Relaxed point defects in ZnCd4Te5 (I-4)

Each is one defect in a periodic cell, named by the atoms that it adds and removes. Nearby atoms may have rearranged, and its site needn't be the most stable one. Unless it was free, the lattice is the bulk crystal's, which may come from another functional.

One interstitial Te atom (Cd20Te26Zn5, charge -2), loosely relaxed in r2SCAN+rVV10:
51
Lattice="0 10.1538 0 -10.1538 0 0 -5.0769 5.0769 16.0869" pbc="T T T"
Cd -4.038 2.06 0.029
Cd -8.045 3.972 0
Zn -10.12 10.129 0.031
Te -9.107 1.872 1.541
Te -2.877 4.129 1.531
Te -6.771 5.927 1.524
Te -0.875 8.115 1.462
Te -5.022 10.15 1.642
Cd -9.124 6.465 2.933
Zn -4.636 5.271 3.072
Cd -11.169 2.813 3.222
Cd -2.844 9.169 3.178
Cd -7.096 11.087 3.348
Te -5.713 3.505 4.464
Te -8.367 8.511 4.516
Te -3.996 7.179 4.734
Te -10.275 4.85 4.887
Te -1.915 11.051 5.012
Te -7.735 11.483 5.995
Cd -4.137 2.171 6.329
Cd -6.232 8.108 6.271
Zn -9.912 10.177 6.28
Cd -12.194 6.162 6.484
Cd -8.28 3.93 6.672
Te -11.009 8.304 7.893
Te -5.084 10.153 8.016
Te -7.05 6.042 8.1
Te -3.19 4.179 8.172
Te -9.761 12.275 8.565
Cd -13.126 9.194 9.532
Cd -7.315 11.288 9.49
Zn -5.131 5.135 9.632
Cd -9.104 7.207 9.615
Cd -11.586 3.25 10.189
Te -4.148 7.096 11.117
Te -6.048 13.297 11.124
Te -8.179 9.251 11.344
Te -10.165 5.307 11.414
Te -12.26 11.018 11.522
Cd -8.066 4.093 12.821
Zn -10.153 10.162 12.833
Cd -12.329 6.232 12.904
Cd -6.133 8.075 12.861
Cd -4.182 12.235 12.928
Te -9.24 12.16 14.305
Te -11.05 8.223 14.392
Te -5.054 10.099 14.496
Te -13.294 14.305 14.535
Te -6.993 6.011 14.597
Cd -7.153 11.264 15.926
Cd -11.189 13.236 16.073

One interstitial Te atom (Cd20Te26Zn5, charge -1, atomic moments summing to 0.6 μB), loosely relaxed in r2SCAN+rVV10:
51
Lattice="0 10.1538 0 -10.1538 0 0 -5.0769 5.0769 16.0869" pbc="T T T"
Cd -4.052 2.03 0.045
Cd -6.067 8.151 0.011
Te -1.015 8.171 1.404
Te -9.159 1.874 1.549
Te -6.905 5.952 1.543
Te -2.989 4.123 1.601
Te -5.205 10.223 1.677
Cd -9.286 6.655 2.842
Zn -4.874 5.19 3.075
Cd -3.066 9.13 3.091
Cd -1.045 2.833 3.221
Cd -7.306 11.13 3.534
Te -5.8 3.304 4.528
Te -8.265 8.563 4.545
Te -4.052 7.071 4.704
Te -10.219 4.916 4.815
Te -2.018 10.982 4.899
Zn -10.136 9.776 6.043
Cd -7.906 4.217 6.274
Cd -6.111 8.187 6.318
Te -8.286 11.5 6.301
Cd -4.069 2.118 6.376
Cd -2.036 6.116 6.422
Te -11.055 8.207 7.928
Te -5.083 10.212 8.012
Te -3.161 4.152 8.116
Te -6.911 6.174 8.094
Te -8.954 2.917 8.869
Cd -3.027 9.127 9.53
Cd -9.097 7.081 9.621
Zn -5.076 5.107 9.651
Cd -7.085 11.218 9.757
Cd -11.476 13.207 9.885
Te -4.131 7.074 11.139
Te -8.205 9.176 11.328
Te -5.868 13.335 11.274
Te -10.248 5.207 11.384
Te -12.153 10.994 11.396
Cd -8.067 4.096 12.787
Zn -10.127 10.154 12.844
Cd -12.295 6.234 12.931
Cd -6.124 8.071 12.865
Cd -14.12 12.227 12.972
Te -9.227 12.154 14.299
Te -11.044 8.241 14.406
Te -5.036 10.112 14.469
Te -7.019 6.023 14.586
Te -13.248 14.325 14.594
Cd -7.173 11.178 15.927
Cd -13.147 9.019 16.076
Zn -15.215 15.22 16.085

Cd in place of one Te atom (Cd21Te24Zn5, charge +2), relaxed in r2SCAN+rVV10:
50
Lattice="0 10.1538 0 -10.1538 0 0 -5.0769 5.0769 16.0869" pbc="T T T"
Cd -4.079 2.103 0.006
Cd -6.119 8.036 0.008
Cd -10.005 2.328 0.846
Te -0.975 8.232 1.545
Te -5.1 10.159 1.554
Te -3.129 4.152 1.674
Te -7.007 6.019 1.754
Zn -5.034 5.09 3.246
Cd -9.124 7.161 3.199
Cd -3.061 9.14 3.217
Cd -1.193 3.105 3.409
Cd -6.74 11.007 3.597
Te -4.124 7.038 4.738
Te -6.018 3.21 4.794
Te -10.124 5.117 4.834
Te -1.946 11.08 4.922
Te -8.253 9.171 4.956
Cd -4.026 2.093 6.485
Cd -8.119 4.053 6.504
Cd -2.075 6.121 6.451
Cd -6.112 8.052 6.476
Zn -10.165 10.184 6.49
Te -11.107 8.218 7.945
Te -5.075 10.153 8.021
Te -9.206 12.103 7.976
Te -3.114 4.141 8.151
Te -7.034 6.026 8.167
Zn -5.08 5.065 9.643
Cd -9.133 7.169 9.65
Cd -13.156 9.146 9.626
Cd -7.129 11.178 9.639
Cd -11.191 13.159 9.667
Te -4.127 7.031 11.116
Te -10.173 5.097 11.238
Te -6.033 13.287 11.159
Te -8.219 9.218 11.342
Te -12.101 11.1 11.359
Cd -12.266 6.1 12.792
Cd -6.096 8.095 12.766
Zn -10.153 10.152 12.846
Cd -14.193 12.242 12.824
Cd -8.134 14.162 12.787
Te -11.099 8.165 14.333
Te -9.228 12.104 14.37
Te -7.087 6.071 14.505
Te -5.125 10.156 14.455
Te -13.257 14.291 14.568
Zn -5.274 14.904 15.781
Cd -13.016 9.398 15.879
Cd -7.173 11.238 16.066

Cd in place of one Te atom (Cd21Te24Zn5, charge -2), relaxed in r2SCAN+rVV10:
50
Lattice="0 10.1538 0 -10.1538 0 0 -5.0769 5.0769 16.0869" pbc="T T T"
Cd -2.044 5.91 0.03
Cd -4.017 2.052 0.08
Cd -6.06 8.217 0.054
Cd -7.567 3.614 0.462
Cd -9.661 1.9 0.974
Te -1.058 8.167 1.448
Te -6.942 6.127 1.725
Te -5.362 10.363 1.723
Te -2.933 3.971 1.866
Cd -7.752 2.039 2.991
Cd -3.142 9.253 3.051
Zn -4.935 5.161 3.176
Cd -9.109 7.293 3.192
Cd -10.608 2.69 3.46
Te -4.104 7.137 4.718
Te -8.186 9.505 4.689
Te -5.977 3.31 4.791
Te -10.183 5.218 4.821
Te -2.053 11.056 4.984
Cd -6.254 8.169 6.254
Zn -10.142 10.122 6.33
Cd -8.102 4.198 6.419
Cd -2.093 6.192 6.444
Cd -4.112 2.054 6.461
Te -9.224 12.14 7.852
Te -11.067 8.255 7.979
Te -5.122 10.106 8.023
Te -3.18 4.16 8.104
Te -7.001 6.137 8.148
Cd -13.188 9.105 9.639
Cd -7.197 11.201 9.571
Cd -11.247 13.111 9.562
Zn -5.096 5.086 9.676
Cd -9.111 7.17 9.705
Te -6.02 13.229 11.149
Te -10.268 5.05 11.161
Te -4.138 7.021 11.204
Te -12.116 11.089 11.332
Te -8.148 9.241 11.361
Cd -8.231 14.056 12.705
Zn -10.138 10.158 12.844
Cd -12.261 6.044 12.934
Cd -6.09 8.102 12.988
Cd -4.129 12.002 12.951
Te -10.996 8.171 14.291
Te -7.253 5.919 14.353
Te -9.197 12.047 14.433
Te -13.344 14.15 14.527
Te -4.877 9.935 14.729
Zn -5.32 15.107 15.835

Cd in place of one Te atom (Cd21Te24Zn5, charge -4), loosely relaxed in r2SCAN+rVV10:
50
Lattice="0 10.1538 0 -10.1538 0 0 -5.0769 5.0769 16.0869" pbc="T T T"
Cd -5.945 8.163 0.042
Cd -3.955 2.001 0.063
Cd -1.999 5.887 0.083
Zn -9.531 10.136 0.442
Cd -10.262 2.505 0.561
Cd -7.651 3.52 0.687
Te -0.972 8.146 1.455
Te -7.037 6.165 1.719
Te -5.223 10.27 1.725
Te -3.163 4.065 1.889
Cd -8.308 1.376 2.424
Cd -3.032 9.199 3.082
Cd -10.67 2.823 3.267
Zn -5.162 5.115 3.256
Cd -9.156 7.241 3.278
Te -6.14 3.048 4.598
Te -4.139 7.1 4.736
Te -8.184 9.455 4.743
Te -10.181 5.168 4.914
Te -2.026 11.123 4.955
Cd -4.173 2.155 6.333
Cd -6.258 8.165 6.296
Zn -10.152 10.158 6.319
Cd -8.015 4.084 6.359
Cd -2.118 6.189 6.45
Te -9.207 12.117 7.903
Te -11.085 8.275 7.97
Te -5.062 10.15 7.995
Te -3.161 4.142 8.119
Te -6.989 6.085 8.114
Cd -9.105 7.15 9.639
Cd -7.141 11.167 9.585
Cd -11.223 13.11 9.603
Zn -5.071 5.129 9.66
Cd -13.179 9.14 9.662
Te -6.082 13.314 11.095
Te -10.243 5.084 11.174
Te -4.126 7.046 11.221
Te -8.151 9.194 11.336
Te -12.111 11.106 11.37
Cd -8.182 4.067 12.826
Zn -10.118 10.136 12.865
Cd -4.218 12.131 12.878
Cd -12.206 6.123 12.965
Cd -6.142 8.06 13.024
Te -11.016 8.225 14.394
Te -9.103 12.033 14.396
Te -13.184 14.135 14.484
Te -6.981 5.868 14.569
Te -4.889 10.034 14.59

Cd in place of one Te atom (Cd21Te24Zn5, charge +1, atomic moments summing to 0.4 μB), relaxed in r2SCAN+rVV10:
50
Lattice="0 10.1538 0 -10.1538 0 0 -5.0769 5.0769 16.0869" pbc="T T T"
Cd -4.078 2.153 0.006
Cd -9.432 2.003 1.31
Te -1 8.209 1.547
Te -5.115 10.176 1.533
Te -3.119 4.147 1.72
Te -7.052 5.977 1.665
Zn -5.078 5.133 3.177
Cd -9.129 7.09 3.186
Cd -3.077 9.162 3.22
Cd -1.113 2.853 3.265
Cd -6.841 11.072 3.494
Te -4.165 7.05 4.723
Te -6.06 3.236 4.752
Te -10.213 5.031 4.757
Te -8.297 9.188 4.893
Te -2.046 11.06 5.015
Cd -8.175 4.096 6.445
Cd -2.087 6.117 6.394
Cd -6.149 8.101 6.438
Cd -4.114 2.13 6.502
Zn -10.192 10.175 6.48
Te -11.112 8.195 7.938
Te -9.207 12.113 7.945
Te -5.109 10.164 8.04
Te -3.137 4.173 8.145
Te -7.053 6.048 8.129
Zn -5.1 5.112 9.639
Cd -13.159 9.153 9.618
Cd -11.195 13.171 9.634
Cd -9.134 7.171 9.66
Cd -7.148 11.22 9.652
Te -4.147 7.067 11.134
Te -10.169 5.087 11.238
Te -6.036 13.329 11.165
Te -8.207 9.239 11.331
Te -12.122 11.136 11.338
Cd -8.096 4.102 12.842
Cd -12.241 6.161 12.799
Cd -6.067 8.206 12.832
Zn -10.135 10.24 12.806
Cd -4.056 12.258 12.854
Te -11.021 8.234 14.264
Te -9.197 12.149 14.366
Te -7.042 6.137 14.545
Te -5.029 10.192 14.515
Te -13.258 14.335 14.567
Zn -5.291 14.902 15.806
Cd -13.051 9.015 16
Cd -7.169 11.173 16.053
Cd -11.213 13.101 16.085

Cd in place of one Te atom (Cd21Te24Zn5, charge -3, atomic moments summing to 0.5 μB), relaxed in r2SCAN+rVV10:
50
Lattice="0 10.1538 0 -10.1538 0 0 -5.0769 5.0769 16.0869" pbc="T T T"
Cd -6.01 8.195 0.043
Cd -3.987 2.006 0.07
Cd -2.016 5.89 0.068
Cd -7.527 3.57 0.572
Cd -9.86 2.132 0.878
Te -1.005 8.172 1.421
Te -6.996 6.158 1.726
Te -5.291 10.306 1.728
Te -3.097 4.028 1.872
Cd -7.881 1.869 2.871
Cd -3.066 9.239 3.054
Zn -5.057 5.172 3.226
Cd -9.133 7.307 3.214
Cd -10.721 2.9 3.321
Te -6.04 3.222 4.743
Te -4.107 7.143 4.727
Te -8.19 9.532 4.677
Te -10.161 5.254 4.892
Te -2.018 11.129 4.932
Cd -6.282 8.172 6.242
Zn -10.151 10.162 6.305
Cd -4.116 2.076 6.413
Cd -8.069 4.157 6.425
Cd -2.116 6.196 6.466
Te -9.218 12.13 7.883
Te -11.064 8.282 7.963
Te -5.099 10.112 8.003
Te -3.179 4.151 8.119
Te -6.982 6.127 8.137
Cd -13.173 9.127 9.643
Cd -7.166 11.184 9.578
Cd -11.246 13.104 9.588
Zn -5.1 5.089 9.689
Cd -9.1 7.172 9.671
Te -6.028 13.236 11.146
Te -10.263 5.071 11.153
Te -4.131 7.034 11.206
Te -8.137 9.219 11.361
Te -12.12 11.091 11.363
Cd -8.23 14.085 12.717
Cd -12.255 6.059 12.942
Zn -10.13 10.147 12.851
Cd -6.108 8.059 13.014
Cd -4.221 11.922 12.967
Te -10.994 8.173 14.323
Te -7.169 5.852 14.41
Te -9.148 12.025 14.426
Te -13.264 14.075 14.462
Te -4.868 9.855 14.783
Zn -5.066 15.143 15.907

Zn in place of one Te atom (Cd20Te24Zn6, charge +2), relaxed in r2SCAN+rVV10:
50
Lattice="0 10.1538 0 -10.1538 0 0 -5.0769 5.0769 16.0869" pbc="T T T"
Te -9.161 1.944 1.494
Te -1.013 8.226 1.47
Te -5.089 10.16 1.599
Te -3.166 4.177 1.674
Te -7.017 5.988 1.708
Cd -1.16 2.797 2.987
Cd -9.031 7.357 3.001
Zn -5.083 5.084 3.248
Cd -3.003 9.215 3.203
Cd -7.161 11.128 3.218
Zn -10.925 5.452 4.24
Te -6.033 3.109 4.699
Te -4.097 7.055 4.688
Te -8.194 9.143 4.946
Te -1.916 11.155 4.952
Cd -4.07 2.045 6.445
Zn -10.127 10.146 6.412
Cd -6.06 8.083 6.459
Cd -2.312 6.224 6.655
Cd -7.679 3.83 6.783
Te -11.06 8.213 7.941
Te -9.23 12.064 7.974
Te -5.069 10.147 8.059
Te -3.127 4.07 8.159
Te -6.993 6.08 8.187
Zn -5.051 5.08 9.708
Cd -9.143 7.13 9.716
Cd -13.143 9.122 9.668
Cd -7.141 11.15 9.698
Cd -11.166 13.169 9.717
Te -4.089 7.018 11.177
Te -6.03 13.283 11.164
Te -10.146 5.071 11.295
Te -8.204 9.181 11.375
Te -12.093 11.096 11.36
Cd -12.213 6.099 12.896
Cd -6.09 8.066 12.86
Zn -10.149 10.15 12.863
Cd -14.193 12.23 12.856
Cd -8.063 14.203 12.881
Te -11.106 8.221 14.378
Te -5.071 10.153 14.445
Te -9.22 12.104 14.365
Te -7.028 6.043 14.578
Te -13.282 14.265 14.577
Zn -5.073 5.092 16.031
Cd -13.172 9.135 16.03
Cd -7.145 11.18 15.992
Cd -9.151 7.136 16.056
Cd -11.18 13.152 16.076

Zn in place of one Te atom (Cd20Te24Zn6, charge +4), relaxed in r2SCAN+rVV10:
50
Lattice="0 10.1538 0 -10.1538 0 0 -5.0769 5.0769 16.0869" pbc="T T T"
Cd -3.872 2.106 0.134
Cd -2.101 6.132 0.05
Cd -6.138 7.852 0.099
Te -1.032 8.244 1.566
Te -5.233 10.17 1.604
Te -3.146 4.183 1.759
Te -7.113 5.951 1.847
Zn -5.08 5.086 3.278
Cd -9.214 7.178 3.255
Cd -2.999 9.085 3.363
Cd -1.447 3.239 3.721
Cd -6.834 11.059 3.762
Te -4.22 7.05 4.769
Te -6.046 3.251 4.859
Te -10.149 5.173 4.945
Te -8.323 9.163 5
Te -2.018 11.075 5.019
Cd -2.143 6.178 6.494
Cd -6.178 8.087 6.528
Cd -4.102 2.093 6.573
Cd -8.144 4.06 6.582
Zn -10.192 10.196 6.553
Te -11.149 8.24 7.983
Te -9.247 12.112 8.015
Te -5.148 10.167 8.081
Te -3.168 4.178 8.168
Te -7.073 6.054 8.197
Zn -5.119 5.102 9.637
Cd -9.185 7.165 9.643
Cd -3.043 9.164 9.61
Cd -11.249 13.191 9.637
Cd -7.182 11.215 9.678
Te -4.223 7.092 11.104
Te -10.165 5.071 11.236
Te -6.101 13.355 11.178
Te -8.222 9.192 11.344
Te -12.126 11.113 11.354
Cd -12.319 6.105 12.571
Zn -10.043 10.387 12.677
Cd -4.187 12.076 12.672
Cd -6.119 8.133 12.82
Cd -8.167 14.201 12.857
Te -11.062 8.106 14.372
Te -9.222 12.106 14.439
Te -7.074 6.085 14.514
Te -5.151 10.178 14.502
Te -13.264 14.275 14.581
Zn -11.732 5.943 15.654
Zn -5.375 14.819 15.737
Cd -12.964 9.582 15.751

Zn in place of one Te atom (Cd20Te24Zn6, charge -2), relaxed in r2SCAN+rVV10:
50
Lattice="0 10.1538 0 -10.1538 0 0 -5.0769 5.0769 16.0869" pbc="T T T"
Cd -2.025 5.929 0.047
Cd -6.072 8.211 0.048
Cd -4.039 2.057 0.066
Cd -7.701 3.675 0.396
Zn -9.384 1.841 0.981
Te -1.041 8.174 1.485
Te -6.904 6.092 1.726
Te -5.361 10.358 1.73
Te -2.892 3.94 1.85
Cd -7.74 1.936 3.031
Cd -3.152 9.223 3.081
Zn -4.901 5.111 3.184
Cd -9.1 7.215 3.212
Cd -10.594 2.51 3.275
Te -10.178 5.078 4.743
Te -4.083 7.092 4.731
Te -8.164 9.421 4.721
Te -5.958 3.263 4.786
Te -2.013 11.024 4.983
Cd -6.215 8.126 6.288
Cd -8.099 4.17 6.397
Cd -2.021 6.136 6.402
Zn -10.117 10.077 6.354
Cd -4.067 2.048 6.464
Te -9.193 12.112 7.859
Te -11.043 8.2 7.982
Te -5.083 10.093 8.025
Te -3.131 4.149 8.114
Te -6.995 6.094 8.151
Cd -13.147 9.097 9.646
Cd -7.155 11.193 9.578
Cd -11.191 13.115 9.581
Zn -5.065 5.079 9.668
Cd -9.084 7.152 9.728
Te -10.215 5.036 11.211
Te -4.106 7.012 11.203
Te -5.988 13.232 11.155
Te -12.084 11.092 11.341
Te -8.119 9.235 11.368
Cd -8.152 14.077 12.77
Zn -10.107 10.162 12.856
Cd -12.232 6.04 12.955
Cd -6.05 8.108 12.987
Cd -14.226 12.071 12.963
Te -11.007 8.199 14.308
Te -7.197 5.957 14.414
Te -9.175 12.056 14.45
Te -13.362 14.202 14.585
Te -4.873 9.993 14.696
Zn -5.307 5.096 16.025

Zn in place of one Te atom (Cd20Te24Zn6, charge -4), relaxed in r2SCAN+rVV10:
50
Lattice="0 10.1538 0 -10.1538 0 0 -5.0769 5.0769 16.0869" pbc="T T T"
Cd -4.106 2.061 0.013
Cd -8.046 4.056 0.085
Cd -2.084 6.181 0.052
Cd -6.153 7.968 0.121
Zn -0.063 10.026 0.064
Te -9.167 1.858 1.438
Te -3.129 4.105 1.634
Te -0.822 8.093 1.638
Te -5.081 10.119 1.616
Te -7.218 6.055 1.838
Zn -5.117 5.073 3.095
Cd -10.795 3.541 3.182
Cd -2.944 9.085 3.254
Cd -7.195 11.116 3.312
Cd -9.753 6.17 3.966
Te -5.918 3.095 4.683
Te -4.274 7.04 4.707
Te -8.369 9.067 4.819
Te -1.858 11.192 4.76
Zn -10.522 4.172 5.658
Cd -8.022 4.719 5.836
Cd -11.894 6.32 5.931
Cd -3.862 2.157 6.38
Cd -6.232 8.192 6.391
Zn -10.099 10.302 6.381
Te -9.097 12.317 7.791
Te -11.128 8.357 7.927
Te -5.054 10.246 7.99
Te -3.121 4.324 8.06
Te -6.949 6.101 8.206
Cd -11.19 3.047 9.444
Cd -9.154 7.196 9.55
Cd -7.254 11.185 9.532
Cd -13.185 9.168 9.627
Zn -5.035 5.046 9.663
Te -10.169 5.093 11.196
Te -4.112 7.046 11.195
Te -6.05 13.251 11.157
Te -12.075 11.19 11.306
Te -8.188 9.197 11.351
Cd -8.109 4.055 12.825
Zn -10.147 10.182 12.826
Cd -12.22 6.077 12.871
Cd -6.116 8.074 12.914
Cd -14.207 12.214 12.865
Te -11.133 8.239 14.337
Te -9.23 12.119 14.375
Te -5.071 10.155 14.504
Te -7.045 5.998 14.582
Te -13.276 14.242 14.577

Zn in place of one Te atom (Cd20Te24Zn6, charge +1, atomic moments summing to 0.5 μB), relaxed in r2SCAN+rVV10:
50
Lattice="0 10.1538 0 -10.1538 0 0 -5.0769 5.0769 16.0869" pbc="T T T"
Zn -10.142 0.075 0.009
Cd -4.037 2.12 0.022
Te -9.153 2.02 1.537
Te -0.923 8.269 1.511
Te -6.94 6.057 1.624
Te -5.057 10.191 1.622
Te -3.108 4.234 1.711
Cd -1.129 2.884 3.102
Cd -9.113 6.966 3.11
Zn -5.081 5.157 3.23
Cd -2.981 9.155 3.217
Cd -7.181 11.085 3.231
Zn -10.409 5.265 4.647
Te -6.077 3.148 4.654
Te -4.063 7.036 4.759
Te -8.255 9.073 4.87
Te -1.939 11.157 4.971
Cd -4.116 2.07 6.431
Cd -6.103 8.096 6.4
Zn -10.129 10.095 6.411
Cd -2.071 5.861 6.454
Cd -7.812 3.893 6.673
Te -11.152 8.131 7.841
Te -9.275 12.079 7.936
Te -5.129 10.158 8.034
Te -7.054 6.097 8.149
Te -3.216 4.05 8.216
Cd -9.228 7.167 9.648
Cd -13.159 9.117 9.589
Zn -5.115 5.113 9.713
Cd -7.182 11.192 9.678
Cd -11.219 13.16 9.711
Te -4.114 7.051 11.159
Te -6.06 13.299 11.179
Te -10.152 5.076 11.261
Te -8.234 9.189 11.332
Te -12.111 11.066 11.341
Cd -14.195 12.242 12.85
Cd -8.08 4.086 12.901
Cd -12.225 6.106 12.865
Cd -6.114 8.106 12.854
Zn -10.161 10.142 12.865
Te -11.092 8.208 14.382
Te -9.21 12.112 14.351
Te -5.078 10.177 14.458
Te -7.017 6.077 14.589
Te -13.301 14.305 14.572
Cd -13.144 9.179 16.036
Cd -7.124 11.285 16.038
Cd -11.155 13.234 16.043

Zn in place of one Te atom (Cd20Te24Zn6, charge +3, atomic moments summing to 0.5 μB), relaxed in r2SCAN+rVV10:
50
Lattice="0 10.1538 0 -10.1538 0 0 -5.0769 5.0769 16.0869" pbc="T T T"
Cd -3.972 2.074 0.016
Cd -2.064 6.089 0.014
Cd -6.134 7.867 0.016
Zn -7.314 1.308 0.058
Te -5.272 10.176 1.522
Te -1.064 8.232 1.568
Te -3.186 4.144 1.698
Te -7.118 5.928 1.744
Zn -5.102 5.126 3.218
Cd -9.184 7.16 3.192
Cd -3.117 9.169 3.257
Cd -1.487 3.251 3.674
Cd -6.823 11.067 3.691
Te -4.187 7.064 4.729
Te -6.031 3.257 4.824
Te -10.146 5.168 4.909
Te -8.294 9.151 4.955
Te -2.015 11.068 4.979
Cd -4.09 2.091 6.547
Cd -8.136 4.058 6.55
Cd -2.125 6.187 6.479
Cd -6.148 8.071 6.498
Zn -10.177 10.176 6.499
Te -11.136 8.251 7.985
Te -9.228 12.093 7.984
Te -5.129 10.157 8.07
Te -3.151 4.174 8.152
Te -7.049 6.042 8.19
Cd -13.185 9.178 9.649
Cd -11.228 13.171 9.626
Zn -5.098 5.084 9.66
Cd -9.15 7.179 9.653
Cd -7.164 11.211 9.681
Te -4.17 7.068 11.127
Te -10.139 5.058 11.21
Te -6.038 13.312 11.209
Te -8.212 9.211 11.366
Te -12.107 11.137 11.375
Cd -12.233 6.126 12.651
Cd -8.119 4.074 12.846
Cd -6.063 8.19 12.829
Zn -10.101 10.282 12.795
Cd -4.096 12.15 12.824
Te -11.002 8.153 14.277
Te -9.17 12.116 14.406
Te -7.029 6.109 14.504
Te -5.025 10.14 14.573
Te -13.227 14.376 14.628
Zn -5.375 14.8 15.746
Cd -13.066 9.066 16.03

Zn in place of one Te atom (Cd20Te24Zn6, charge -3, atomic moments summing to 0.5 μB), relaxed in r2SCAN+rVV10:
50
Lattice="0 10.1538 0 -10.1538 0 0 -5.0769 5.0769 16.0869" pbc="T T T"
Cd -6.033 8.183 0.049
Cd -4.014 2.027 0.076
Cd -2.015 5.909 0.056
Cd -7.792 3.641 0.482
Zn -9.584 1.917 1.046
Te -0.981 8.147 1.452
Te -6.969 6.114 1.726
Te -5.26 10.283 1.733
Te -3.038 4.011 1.854
Cd -7.752 1.796 2.894
Cd -3.04 9.216 3.081
Cd -10.668 2.773 3.19
Zn -5.009 5.134 3.209
Cd -9.105 7.251 3.234
Te -4.085 7.107 4.731
Te -8.152 9.448 4.737
Te -5.987 3.2 4.754
Te -10.151 5.144 4.831
Te -1.972 11.105 4.939
Cd -6.23 8.122 6.287
Zn -10.125 10.128 6.333
Cd -4.059 2.051 6.421
Cd -8.058 4.124 6.403
Cd -2.06 6.145 6.43
Te -9.188 12.108 7.895
Te -11.05 8.235 7.966
Te -5.075 10.104 8.014
Te -3.133 4.133 8.128
Te -6.974 6.078 8.149
Cd -13.154 9.1 9.643
Cd -7.141 11.168 9.593
Cd -11.194 13.106 9.606
Zn -5.062 5.072 9.68
Cd -9.084 7.151 9.684
Te -6.022 13.243 11.147
Te -10.217 5.058 11.199
Te -4.109 7.015 11.206
Te -12.082 11.072 11.348
Te -8.121 9.205 11.364
Cd -8.163 14.124 12.793
Zn -10.104 10.13 12.868
Cd -4.135 12.021 12.924
Cd -12.217 6.077 12.962
Cd -6.073 8.069 13.01
Te -11.025 8.208 14.365
Te -9.15 12.041 14.428
Te -7.119 5.909 14.48
Te -13.276 14.131 14.497
Te -4.881 9.973 14.679
Zn -5.067 15.205 16.025

One interstitial Cd atom (Cd41Te50Zn10, charge +2), relaxed in r2SCAN+rVV10:
101
Lattice="-10.1538 10.1538 6.4348 5.0769 15.2307 3.2174 -10.1538 0 -12.8695" pbc="T T T"
Te -9.209 1.956 -11.354
Cd -11.178 3.024 -9.655
Cd -9.132 7.16 -9.647
Cd -7.152 11.183 -9.647
Zn -5.087 15.231 -9.615
Te -6.055 3.161 -8.163
Te -14.277 7.033 -8.144
Te -6.026 13.281 -8.134
Te -10.156 5.087 -8.043
Te -12.096 11.119 -7.952
Te -8.207 9.202 -7.947
Cd -12.223 6.111 -6.453
Zn -10.151 10.163 -6.463
Cd -8.076 14.219 -6.462
Cd -12.226 16.267 -6.463
Cd -8.101 4.053 -6.435
Cd -16.258 8.062 -6.44
Cd -6.104 8.104 -6.43
Cd -14.179 12.24 -6.445
Cd -4.046 12.232 -6.432
Te -11.09 8.223 -4.936
Te -15.278 10.192 -4.862
Te -9.153 12.087 -4.95
Te -11.136 18.385 -4.945
Te -5.061 10.157 -4.83
Te -3.153 4.153 -4.692
Te -7.041 6.046 -4.744
Te -13.298 14.304 -4.741
Te -3.132 14.282 -4.731
Te -17.178 16.204 -4.721
Te -7.001 16.173 -4.737
Cd -13.261 8.995 -3.376
Cd -11.161 13.162 -3.363
Cd -9.029 17.493 -3.362
Cd -9.148 7.146 -3.203
Cd -3.002 9.162 -3.21
Cd -17.331 11.185 -3.21
Cd -7.124 11.168 -3.229
Cd -1.046 13.162 -3.211
Zn -15.238 15.248 -3.231
Zn -5.052 15.243 -3.214
Cd -13.165 19.31 -3.223
Zn -5.253 5.176 -3.066
Te -4.106 7.054 -1.684
Te -5.985 13.269 -1.734
Te -14.297 17.194 -1.725
Te -4.122 17.184 -1.706
Te -12.121 11.074 -1.555
Te -0.013 15.215 -1.576
Te -10.101 15.269 -1.641
Te -1.972 0.923 -1.474
Te -8.19 9.197 -1.525
Te -1.931 11.116 -1.499
Te -8.194 19.377 -1.488
Te -12.102 21.268 -1.51
Cd -2.07 6.115 0.032
Cd -6.109 8.089 0.028
Zn -10.123 10.069 -0.005
Zn 0.011 10.164 0.015
Cd -14.348 12.192 0.008
Cd -4.017 12.248 0.012
Cd -7.929 14.221 0.007
Cd 2.068 14.19 0.013
Cd -2.095 16.266 0.005
Cd -12.254 16.414 -0.009
Cd -6.081 18.238 0.003
Zn -10.16 20.33 -0.013
Cd -11.233 13.284 0.061
Te -0.949 8.224 1.515
Te 0.956 12.101 1.523
Te -11.081 18.404 1.542
Te -0.964 18.357 1.53
Te -9.207 22.256 1.529
Te -5.063 10.171 1.6
Te -9.13 12.062 1.566
Te -5.084 20.313 1.611
Te -3.135 4.135 1.713
Te -7.028 6.044 1.706
Te -3.122 14.291 1.717
Te -7.007 16.209 1.726
Zn -5.078 5.1 3.204
Cd -2.987 9.13 3.222
Cd -1.017 13.165 3.22
Zn -5.049 15.255 3.218
Cd -9.105 17.325 3.235
Cd -3.023 19.305 3.23
Cd -7.149 21.326 3.22
Cd 1.016 17.32 3.251
Cd -6.957 11.103 3.408
Cd -11.166 13.151 3.388
Te -4.127 17.196 4.732
Te -6.045 23.435 4.736
Te -6.02 13.346 4.76
Te -0.002 15.235 4.828
Te -8.244 9.18 4.942
Te -10.139 15.274 4.852
Te -8.207 19.369 4.935
Cd -6.103 18.245 6.442
Cd -4.061 22.364 6.432
Cd -8.084 14.217 6.469
Te -5.086 20.314 8.049
